Relaxed crystal structures

NaTiSi2O6 (C2/c), relaxed in PBE:
{"group": "C2/c", "cell": {"a": 9.926, "b": 8.83, "c": 5.309, "beta": 106.16}, "sites": [["Na", "4e", 0, 0.1944, 0.25], ["Ti", "4e", 0, 0.589, 0.25], ["Si", "8f", 0.2078, 0.093, 0.7593], ["O", "8f", 0.1199, 0.4137, 0.1501], ["O", "8f", 0.135, 0.257, 0.6916], ["O", "8f", 0.1491, 0.0095, 0.9876]]}

Mg2MnTiO6 (R3), relaxed in PBE:
{"group": "R3", "cell": {"a": 5.034, "c": 13.93}, "sites": [["Mg", "3a", 0, 0, 0.357], ["Mg", "3a", 0, 0, 0.642], ["Ti", "3a", 0, 0, 0.1501], ["Mn", "3a", 0, 0, 0.8473], ["O", "9b", 0.3232, 0.0315, 0.2471], ["O", "9b", 0.6911, 0.9842, 0.7566]]}

Cd2MnTiO6 (R3), relaxed in PBE:
{"group": "R3", "cell": {"a": 5.222, "c": 15.083}, "sites": [["Cd", "3a", 0, 0, 0.365], ["Cd", "3a", 0, 0, 0.6336], ["Ti", "3a", 0, 0, 0.1562], ["Mn", "3a", 0, 0, 0.8431], ["O", "9b", 0.3297, 0.0542, 0.2407], ["O", "9b", 0.6854, 0.9604, 0.7635]]}

TiVO3 (R3c), relaxed in PBE:
{"group": "R3c", "cell": {"a": 5.013, "c": 14.181}, "sites": [["Ti", "6a", 0, 0, 0], ["V", "6a", 0, 0, 0.3086], ["O", "18b", 0.0213, 0.3496, 0.0692]]}

MgTi2VO6 (R3), relaxed in PBE:
{"group": "R3", "cell": {"a": 5.078, "c": 13.99}, "sites": [["Ti", "3a", 0, 0, 0], ["Ti", "3a", 0, 0, 0.5041], ["V", "3a", 0, 0, 0.3011], ["Mg", "3a", 0, 0, 0.792], ["O", "9b", 0.038, 0.3506, 0.0647], ["O", "9b", 0.6522, 0.9693, 0.5651]]}

LiMnTiO4 (C2/c), relaxed in PBE:
{"group": "I2/a", "cell": {"a": 6.091, "b": 8.226, "c": 6.002, "beta": 94.19}, "sites": [["Li", "4e", 0.25, 0.1262, 0], ["Mn", "4b", 0, 0.5, 0], ["Ti", "4c", 0.75, 0.25, 0.75], ["O", "8f", 0.7301, 0.4852, 0.2324], ["O", "8f", 0.9694, 0.2619, 0.0125]]}

Mg2FeTiO6 (R3), relaxed in PBE:
{"group": "R3", "cell": {"a": 5.017, "c": 13.93}, "sites": [["Mg", "3a", 0, 0, 0.357], ["Mg", "3a", 0, 0, 0.642], ["Ti", "3a", 0, 0, 0.1505], ["Fe", "3a", 0, 0, 0.8454], ["O", "9b", 0.3249, 0.0326, 0.2466], ["O", "9b", 0.6928, 0.9856, 0.7563]]}
